Relaxed structures from a DFT study of Ru(C2H5)Cp(CO) adsorbed on Ru(10-15)

They can include metastable forms and reference structures, such as a clean host or a free molecule. Learned potentials proposed many of the starting structures, and made any amorphous part.

A slab (C8H10ORu101), relaxed in rev-vdW-DF2 with the first 50 atoms held:
120
Lattice="14.2115 0 0 -6.4626 11.9131 0 0 0 25" pbc="T T F"
Ru 7.378 0.919 6
Ru 6.086 3.301 6
Ru 4.793 5.684 6
Ru 3.501 8.067 6
Ru 2.208 10.449 6
Ru 0.273 0.148 6.134
Ru -1.02 2.53 6.134
Ru -2.312 4.913 6.134
Ru -3.605 7.296 6.134
Ru -4.897 9.678 6.134
Ru 4.793 1.058 6.803
Ru 3.501 3.441 6.803
Ru 2.208 5.824 6.803
Ru 0.916 8.206 6.803
Ru -0.377 10.589 6.803
Ru 11.899 0.287 6.937
Ru 10.607 2.67 6.937
Ru 9.314 5.053 6.937
Ru 8.022 7.435 6.937
Ru 6.729 9.818 6.937
Ru 2.208 1.198 7.607
Ru 0.916 3.581 7.607
Ru -0.377 5.963 7.607
Ru -1.669 8.346 7.607
Ru -2.962 10.729 7.607
Ru 9.314 0.427 7.741
Ru 8.022 2.81 7.741
Ru 6.729 5.192 7.741
Ru 5.437 7.575 7.741
Ru 4.144 9.957 7.741
Ru -0.377 1.338 8.411
Ru -1.669 3.72 8.411
Ru -2.962 6.103 8.411
Ru -4.254 8.485 8.411
Ru -5.547 10.868 8.411
Ru 6.729 0.567 8.544
Ru 5.437 2.949 8.544
Ru 4.144 5.332 8.544
Ru 2.852 7.714 8.544
Ru 1.559 10.097 8.544
Ru 11.25 1.477 9.214
Ru 9.957 3.86 9.214
Ru 8.665 6.242 9.214
Ru 7.372 8.625 9.214
Ru 6.08 11.008 9.214
Ru 4.144 0.706 9.348
Ru 2.852 3.089 9.348
Ru 1.559 5.471 9.348
Ru 0.267 7.854 9.348
Ru -1.026 10.237 9.348
Ru 8.67 1.621 10.006
Ru 7.387 4.004 10.014
Ru 6.082 6.387 10.021
Ru 4.798 8.766 10.014
Ru 3.497 11.148 10.002
Ru 1.561 0.854 10.145
Ru 0.271 3.226 10.131
Ru -1.015 5.614 10.124
Ru -2.308 8.002 10.112
Ru -3.597 10.381 10.125
Ru 6.073 1.761 10.793
Ru 4.796 4.142 10.787
Ru 3.484 6.518 10.787
Ru 2.206 8.905 10.799
Ru 0.91 11.285 10.797
Ru 13.174 0.967 10.916
Ru 11.876 3.365 10.918
Ru 10.581 5.748 10.935
Ru 9.294 8.121 10.932
Ru 8.004 10.505 10.928
Ru 3.476 1.876 11.636
Ru 2.211 4.289 11.633
Ru 0.883 6.66 11.635
Ru 10.575 1.101 11.724
Ru 9.295 3.493 11.743
Ru 7.986 5.879 11.749
Ru 6.707 8.261 11.737
Ru -0.4 9.029 11.654
Ru 5.398 10.637 11.729
Ru -1.695 11.422 11.651
Ru -1.719 6.788 12.328
Ru -3.005 9.169 12.33
Ru -4.275 11.515 12.329
Ru -0.455 4.43 12.365
Ru 7.963 1.242 12.472
Ru 0.852 2.053 12.457
Ru 6.721 3.619 12.466
Ru 5.393 6 12.481
Ru 4.096 8.397 12.478
Ru 2.799 10.765 12.474
Ru 12.484 2.161 13.099
Ru 11.281 4.606 13.075
Ru 9.998 6.968 13.086
Ru 8.718 9.318 13.082
Ru 7.431 11.718 13.119
Ru 5.496 1.418 13.22
Ru 1.614 8.591 13.236
Ru 0.312 10.963 13.231
Ru 4.193 3.798 13.281
Ru 2.828 6.197 13.302
Ru 1.794 3.879 14.101
C 0.439 2.113 14.827
C 1.389 5.702 14.751
C 0.584 0.632 14.976
C -1.005 2.392 15.087
H 4.554 3.45 15.084
C 13.502 0.061 15.244
C 12.53 1.139 15.236
H 1.534 0.173 15.252
H 1.119 2.706 15.527
H -1.333 3.331 15.535
C 3.435 3.443 15.456
O 0.722 6.294 15.538
H 11.495 1.017 15.556
H 3.319 2.38 15.729
H 6.853 10.997 15.691
H 3.703 5.376 16.43
C 3.478 4.334 16.697
H 2.51 4.329 17.221
H 4.246 3.986 17.408

A slab (C8H10ORu101), relaxed in rev-vdW-DF2 with the first 50 atoms held:
120
Lattice="14.2115 0 0 -6.4626 11.9131 0 0 0 25" pbc="T T F"
Ru 7.378 0.919 6
Ru 6.086 3.301 6
Ru 4.793 5.684 6
Ru 3.501 8.067 6
Ru 2.208 10.449 6
Ru 0.273 0.148 6.134
Ru -1.02 2.53 6.134
Ru -2.312 4.913 6.134
Ru -3.605 7.296 6.134
Ru -4.897 9.678 6.134
Ru 4.793 1.058 6.803
Ru 3.501 3.441 6.803
Ru 2.208 5.824 6.803
Ru 0.916 8.206 6.803
Ru -0.377 10.589 6.803
Ru 11.899 0.287 6.937
Ru 10.607 2.67 6.937
Ru 9.314 5.053 6.937
Ru 8.022 7.435 6.937
Ru 6.729 9.818 6.937
Ru 2.208 1.198 7.607
Ru 0.916 3.581 7.607
Ru -0.377 5.963 7.607
Ru -1.669 8.346 7.607
Ru -2.962 10.729 7.607
Ru 9.314 0.427 7.741
Ru 8.022 2.81 7.741
Ru 6.729 5.192 7.741
Ru 5.437 7.575 7.741
Ru 4.144 9.957 7.741
Ru -0.377 1.338 8.411
Ru -1.669 3.72 8.411
Ru -2.962 6.103 8.411
Ru -4.254 8.485 8.411
Ru -5.547 10.868 8.411
Ru 6.729 0.567 8.544
Ru 5.437 2.949 8.544
Ru 4.144 5.332 8.544
Ru 2.852 7.714 8.544
Ru 1.559 10.097 8.544
Ru 11.25 1.477 9.214
Ru 9.957 3.86 9.214
Ru 8.665 6.242 9.214
Ru 7.372 8.625 9.214
Ru 6.08 11.008 9.214
Ru 4.144 0.706 9.348
Ru 2.852 3.089 9.348
Ru 1.559 5.471 9.348
Ru 0.267 7.854 9.348
Ru -1.026 10.237 9.348
Ru 8.669 1.616 10.021
Ru 7.384 4.01 10.015
Ru 6.085 6.385 10.005
Ru 4.789 8.767 10.002
Ru 3.501 11.156 10.014
Ru 1.569 0.84 10.144
Ru 0.278 3.236 10.124
Ru -1.012 5.613 10.112
Ru -2.308 8 10.123
Ru -3.609 10.379 10.132
Ru 6.087 1.765 10.787
Ru 4.787 4.135 10.792
Ru 3.491 6.526 10.796
Ru 2.202 8.91 10.8
Ru 0.9 11.283 10.786
Ru 13.169 0.98 10.93
Ru 11.875 3.363 10.933
Ru 10.587 5.735 10.934
Ru 9.298 8.121 10.918
Ru 7.992 10.517 10.917
Ru 3.468 1.894 11.637
Ru -0.398 9.023 11.634
Ru -1.662 11.431 11.632
Ru 10.583 1.118 11.737
Ru 9.283 3.488 11.748
Ru 2.187 4.266 11.651
Ru 7.996 5.887 11.743
Ru 0.887 6.656 11.654
Ru 6.689 8.263 11.724
Ru 5.399 10.639 11.727
Ru 0.857 2.053 12.33
Ru -0.418 4.397 12.33
Ru -1.711 6.773 12.328
Ru -2.997 9.122 12.364
Ru 7.97 1.251 12.481
Ru 6.697 3.664 12.467
Ru 5.38 6.003 12.472
Ru 4.086 8.394 12.474
Ru 2.807 10.772 12.48
Ru -4.279 11.511 12.455
Ru 12.564 2.228 13.082
Ru 11.292 4.582 13.086
Ru 10.011 6.945 13.075
Ru 8.621 9.287 13.1
Ru 7.415 11.752 13.12
Ru 4.186 3.835 13.22
Ru 2.898 6.199 13.231
Ru 1.619 8.581 13.236
Ru 5.472 1.446 13.281
Ru 0.275 10.903 13.301
Ru -2.24 11.31 14.098
C -0.934 9.968 14.741
C -4.448 11.127 14.835
C 0.848 0.137 14.98
H 5.384 1.937 15.083
C -4.996 9.762 15.089
C 7.795 9.87 15.234
C 7.415 11.271 15.242
H 0.975 1.184 15.259
C 4.766 1.004 15.456
H -4.384 8.975 15.532
O -0.807 9.084 15.526
H -3.581 11.375 15.536
H 7.132 9.066 15.554
H 3.816 1.493 15.736
H 6.492 11.643 15.689
H 6.537 0.169 16.416
C 5.542 0.546 16.69
H -1.449 11.647 17.212
H 5.673 1.376 17.406

A slab (C8H10ORu101), relaxed in rev-vdW-DF2 with the first 50 atoms held:
120
Lattice="14.2115 0 0 -6.4626 11.9131 0 0 0 25" pbc="T T F"
Ru 7.378 0.919 6
Ru 6.086 3.301 6
Ru 4.793 5.684 6
Ru 3.501 8.067 6
Ru 2.208 10.449 6
Ru 0.273 0.148 6.134
Ru -1.02 2.53 6.134
Ru -2.312 4.913 6.134
Ru -3.605 7.296 6.134
Ru -4.897 9.678 6.134
Ru 4.793 1.058 6.803
Ru 3.501 3.441 6.803
Ru 2.208 5.824 6.803
Ru 0.916 8.206 6.803
Ru -0.377 10.589 6.803
Ru 11.899 0.287 6.937
Ru 10.607 2.67 6.937
Ru 9.314 5.053 6.937
Ru 8.022 7.435 6.937
Ru 6.729 9.818 6.937
Ru 2.208 1.198 7.607
Ru 0.916 3.581 7.607
Ru -0.377 5.963 7.607
Ru -1.669 8.346 7.607
Ru -2.962 10.729 7.607
Ru 9.314 0.427 7.741
Ru 8.022 2.81 7.741
Ru 6.729 5.192 7.741
Ru 5.437 7.575 7.741
Ru 4.144 9.957 7.741
Ru -0.377 1.338 8.411
Ru -1.669 3.72 8.411
Ru -2.962 6.103 8.411
Ru -4.254 8.485 8.411
Ru -5.547 10.868 8.411
Ru 6.729 0.567 8.544
Ru 5.437 2.949 8.544
Ru 4.144 5.332 8.544
Ru 2.852 7.714 8.544
Ru 1.559 10.097 8.544
Ru 11.25 1.477 9.214
Ru 9.957 3.86 9.214
Ru 8.665 6.242 9.214
Ru 7.372 8.625 9.214
Ru 6.08 11.008 9.214
Ru 4.144 0.706 9.348
Ru 2.852 3.089 9.348
Ru 1.559 5.471 9.348
Ru 0.267 7.854 9.348
Ru -1.026 10.237 9.348
Ru 8.673 1.623 10.009
Ru 7.379 4.003 10.011
Ru 6.086 6.384 10.018
Ru 4.783 8.762 10.008
Ru 3.495 11.16 10.01
Ru 1.57 0.851 10.123
Ru 0.278 3.234 10.116
Ru -1.012 5.618 10.108
Ru -2.307 7.999 10.114
Ru -3.601 10.381 10.123
Ru 6.084 1.756 10.797
Ru 4.791 4.126 10.801
Ru 3.488 6.516 10.789
Ru 2.198 8.904 10.793
Ru 0.907 11.287 10.802
Ru 13.18 0.982 10.942
Ru 11.876 3.365 10.937
Ru 10.585 5.741 10.941
Ru 7.999 10.519 10.922
Ru 9.29 8.127 10.951
Ru 2.18 4.268 11.646
Ru 0.895 6.651 11.645
Ru 10.579 1.127 11.737
Ru 3.47 1.884 11.656
Ru 9.29 3.497 11.748
Ru 8.014 5.878 11.721
Ru 6.723 8.269 11.733
Ru -0.394 9.03 11.658
Ru 5.383 10.686 11.725
Ru -1.692 11.408 11.65
Ru 0.888 2.07 12.319
Ru -0.424 4.4 12.332
Ru -1.712 6.78 12.329
Ru -2.962 9.141 12.318
Ru -4.282 11.545 12.321
Ru 7.977 1.24 12.474
Ru 6.686 3.603 12.471
Ru 5.396 5.969 12.507
Ru 4.113 8.401 12.538
Ru 2.809 10.778 12.473
Ru 12.583 2.22 13.082
Ru 11.296 4.583 13.09
Ru 10.024 6.959 13.09
Ru 7.38 11.704 13.128
Ru 5.482 1.42 13.232
Ru 4.171 3.774 13.24
Ru 2.848 6.16 13.232
Ru 8.713 9.344 13.158
Ru 0.304 10.972 13.235
Ru 1.591 8.579 13.253
C 5.609 7.805 14.011
Ru 5.883 9.711 14.05
O 5.829 6.73 14.573
C -4.812 10.577 14.966
H -3.734 10.748 14.985
C -5.805 11.661 15.043
H 2.537 9.106 15.077
H 0.95 0.767 15.307
C 8.774 9.352 15.37
H 4.09 10.982 15.407
C 7.161 11.059 15.522
C 4.459 9.967 15.648
H 9.313 8.479 15.741
C 7.387 9.638 15.726
C 3.3 9.022 15.898
H 3.604 7.968 15.972
H 6.41 11.638 16.057
H 6.862 9.03 16.462
H 5.042 10.041 16.58
H 2.752 9.288 16.82

A slab (C8H10ORu101), relaxed in rev-vdW-DF2 with the first 50 atoms held:
120
Lattice="14.2115 0 0 -6.4626 11.9131 0 0 0 25" pbc="T T F"
Ru 7.378 0.919 6
Ru 6.086 3.301 6
Ru 4.793 5.684 6
Ru 3.501 8.067 6
Ru 2.208 10.449 6
Ru 0.273 0.148 6.134
Ru -1.02 2.53 6.134
Ru -2.312 4.913 6.134
Ru -3.605 7.296 6.134
Ru -4.897 9.678 6.134
Ru 4.793 1.058 6.803
Ru 3.501 3.441 6.803
Ru 2.208 5.824 6.803
Ru 0.916 8.206 6.803
Ru -0.377 10.589 6.803
Ru 11.899 0.287 6.937
Ru 10.607 2.67 6.937
Ru 9.314 5.053 6.937
Ru 8.022 7.435 6.937
Ru 6.729 9.818 6.937
Ru 2.208 1.198 7.607
Ru 0.916 3.581 7.607
Ru -0.377 5.963 7.607
Ru -1.669 8.346 7.607
Ru -2.962 10.729 7.607
Ru 9.314 0.427 7.741
Ru 8.022 2.81 7.741
Ru 6.729 5.192 7.741
Ru 5.437 7.575 7.741
Ru 4.144 9.957 7.741
Ru -0.377 1.338 8.411
Ru -1.669 3.72 8.411
Ru -2.962 6.103 8.411
Ru -4.254 8.485 8.411
Ru -5.547 10.868 8.411
Ru 6.729 0.567 8.544
Ru 5.437 2.949 8.544
Ru 4.144 5.332 8.544
Ru 2.852 7.714 8.544
Ru 1.559 10.097 8.544
Ru 11.25 1.477 9.214
Ru 9.957 3.86 9.214
Ru 8.665 6.242 9.214
Ru 7.372 8.625 9.214
Ru 6.08 11.008 9.214
Ru 4.144 0.706 9.348
Ru 2.852 3.089 9.348
Ru 1.559 5.471 9.348
Ru 0.267 7.854 9.348
Ru -1.026 10.237 9.348
Ru 8.673 1.623 10.008
Ru 7.379 4.003 10.01
Ru 6.087 6.385 10.018
Ru 4.783 8.762 10.009
Ru 3.494 11.16 10.01
Ru 1.57 0.851 10.123
Ru 0.278 3.234 10.115
Ru -1.012 5.619 10.108
Ru -2.307 7.999 10.114
Ru -3.601 10.381 10.123
Ru 6.084 1.755 10.797
Ru 4.791 4.125 10.801
Ru 3.488 6.516 10.789
Ru 2.199 8.904 10.793
Ru 0.907 11.287 10.802
Ru 13.18 0.983 10.941
Ru 11.875 3.365 10.937
Ru 10.585 5.741 10.941
Ru 8 10.52 10.919
Ru 9.29 8.127 10.951
Ru 2.18 4.268 11.646
Ru 0.895 6.651 11.646
Ru 10.579 1.127 11.738
Ru 3.47 1.883 11.656
Ru 9.29 3.497 11.748
Ru 8.015 5.877 11.72
Ru 6.724 8.269 11.736
Ru -0.394 9.029 11.658
Ru 5.381 10.685 11.726
Ru -1.692 11.408 11.65
Ru 0.888 2.072 12.318
Ru -0.424 4.4 12.331
Ru -1.712 6.78 12.329
Ru -2.961 9.14 12.317
Ru -4.281 11.543 12.323
Ru 7.977 1.24 12.474
Ru 6.687 3.603 12.471
Ru 5.396 5.967 12.507
Ru 4.114 8.401 12.537
Ru 2.808 10.778 12.473
Ru 12.583 2.221 13.081
Ru 11.296 4.583 13.09
Ru 10.025 6.959 13.09
Ru 7.376 11.705 13.124
Ru 5.482 1.42 13.233
Ru 4.171 3.773 13.24
Ru 2.848 6.159 13.232
Ru 8.709 9.343 13.156
Ru 0.304 10.972 13.235
Ru 1.591 8.579 13.253
C 5.622 7.797 14.002
Ru 5.898 9.703 14.047
O 5.836 6.724 14.571
C -4.805 10.629 14.947
H -3.73 10.825 14.952
C -5.821 11.688 15.04
H 2.548 9.1 15.077
H 0.912 0.799 15.307
C 8.819 9.387 15.359
H 4.123 10.95 15.444
C 7.163 11.053 15.524
H 9.386 8.533 15.731
C 7.427 9.638 15.721
C 4.482 9.926 15.659
H 3.607 7.928 15.94
C 3.315 8.988 15.892
H 6.402 11.611 16.066
H 6.913 9.005 16.443
H 5.072 9.97 16.589
H 2.775 9.237 16.824

A slab (C8H10ORu101), relaxed in rev-vdW-DF2 with the first 50 atoms held:
120
Lattice="14.2115 0 0 -6.4626 11.9131 0 0 0 25" pbc="T T F"
Ru 7.378 0.919 6
Ru 6.086 3.301 6
Ru 4.793 5.684 6
Ru 3.501 8.067 6
Ru 2.208 10.449 6
Ru 0.273 0.148 6.134
Ru -1.02 2.53 6.134
Ru -2.312 4.913 6.134
Ru -3.605 7.296 6.134
Ru -4.897 9.678 6.134
Ru 4.793 1.058 6.803
Ru 3.501 3.441 6.803
Ru 2.208 5.824 6.803
Ru 0.916 8.206 6.803
Ru -0.377 10.589 6.803
Ru 11.899 0.287 6.937
Ru 10.607 2.67 6.937
Ru 9.314 5.053 6.937
Ru 8.022 7.435 6.937
Ru 6.729 9.818 6.937
Ru 2.208 1.198 7.607
Ru 0.916 3.581 7.607
Ru -0.377 5.963 7.607
Ru -1.669 8.346 7.607
Ru -2.962 10.729 7.607
Ru 9.314 0.427 7.741
Ru 8.022 2.81 7.741
Ru 6.729 5.192 7.741
Ru 5.437 7.575 7.741
Ru 4.144 9.957 7.741
Ru -0.377 1.338 8.411
Ru -1.669 3.72 8.411
Ru -2.962 6.103 8.411
Ru -4.254 8.485 8.411
Ru -5.547 10.868 8.411
Ru 6.729 0.567 8.544
Ru 5.437 2.949 8.544
Ru 4.144 5.332 8.544
Ru 2.852 7.714 8.544
Ru 1.559 10.097 8.544
Ru 11.25 1.477 9.214
Ru 9.957 3.86 9.214
Ru 8.665 6.242 9.214
Ru 7.372 8.625 9.214
Ru 6.08 11.008 9.214
Ru 4.144 0.706 9.348
Ru 2.852 3.089 9.348
Ru 1.559 5.471 9.348
Ru 0.267 7.854 9.348
Ru -1.026 10.237 9.348
Ru 8.67 1.623 10.02
Ru 7.382 4.005 10.01
Ru 6.087 6.38 10.007
Ru 4.794 8.766 10.024
Ru 3.491 11.141 10.01
Ru 1.56 0.854 10.133
Ru 0.27 3.238 10.117
Ru -1.015 5.62 10.118
Ru -2.309 8.003 10.116
Ru -3.602 10.385 10.122
Ru 6.07 1.757 10.797
Ru 4.792 4.141 10.791
Ru 3.49 6.516 10.796
Ru 2.205 8.917 10.779
Ru 0.915 11.281 10.79
Ru 13.181 0.985 10.931
Ru 11.891 3.364 10.943
Ru 10.586 5.742 10.94
Ru 9.296 8.126 10.937
Ru 8 10.512 10.946
Ru 0.885 6.653 11.643
Ru -0.412 9.028 11.627
Ru -1.697 11.412 11.646
Ru 10.576 1.133 11.693
Ru 3.467 1.875 11.656
Ru 9.296 3.495 11.737
Ru 2.175 4.266 11.655
Ru 8 5.882 11.747
Ru 6.712 8.245 11.723
Ru 5.423 10.599 11.733
Ru 0.868 2.055 12.341
Ru -0.402 4.443 12.333
Ru -1.711 6.792 12.335
Ru -3.015 9.168 12.339
Ru -4.293 11.547 12.348
Ru 7.962 1.266 12.474
Ru 6.685 3.619 12.47
Ru 5.384 6.008 12.468
Ru 4.096 8.352 12.471
Ru 2.807 10.786 12.618
Ru 12.527 2.2 13.14
Ru 11.308 4.61 13.086
Ru 9.998 6.955 13.09
Ru 8.716 9.339 13.096
Ru 7.404 11.688 13.118
Ru 5.456 1.46 13.229
Ru 4.189 3.808 13.226
Ru 2.902 6.148 13.231
Ru 1.567 8.509 13.292
Ru 0.241 10.966 13.297
Ru 11.216 0.13 13.949
C 6.181 10.708 14.39
C 2.825 10.834 14.81
H 12.609 2.494 15.017
C 2.727 9.375 15.079
C 1.472 11.388 15.114
H 9.967 2.803 15.154
O 6.221 9.844 15.221
C 11.836 1.666 15.323
H 3.603 8.777 15.329
H 7.788 0.505 15.438
C 1.38 9.062 15.424
C 0.604 10.298 15.424
H 3.665 11.337 15.409
C 10.633 2.39 15.93
H 1.048 8.142 15.911
H -0.381 10.383 15.887
H 12.441 1.157 16.091
H 10.037 1.703 16.551
H 10.949 3.226 16.58
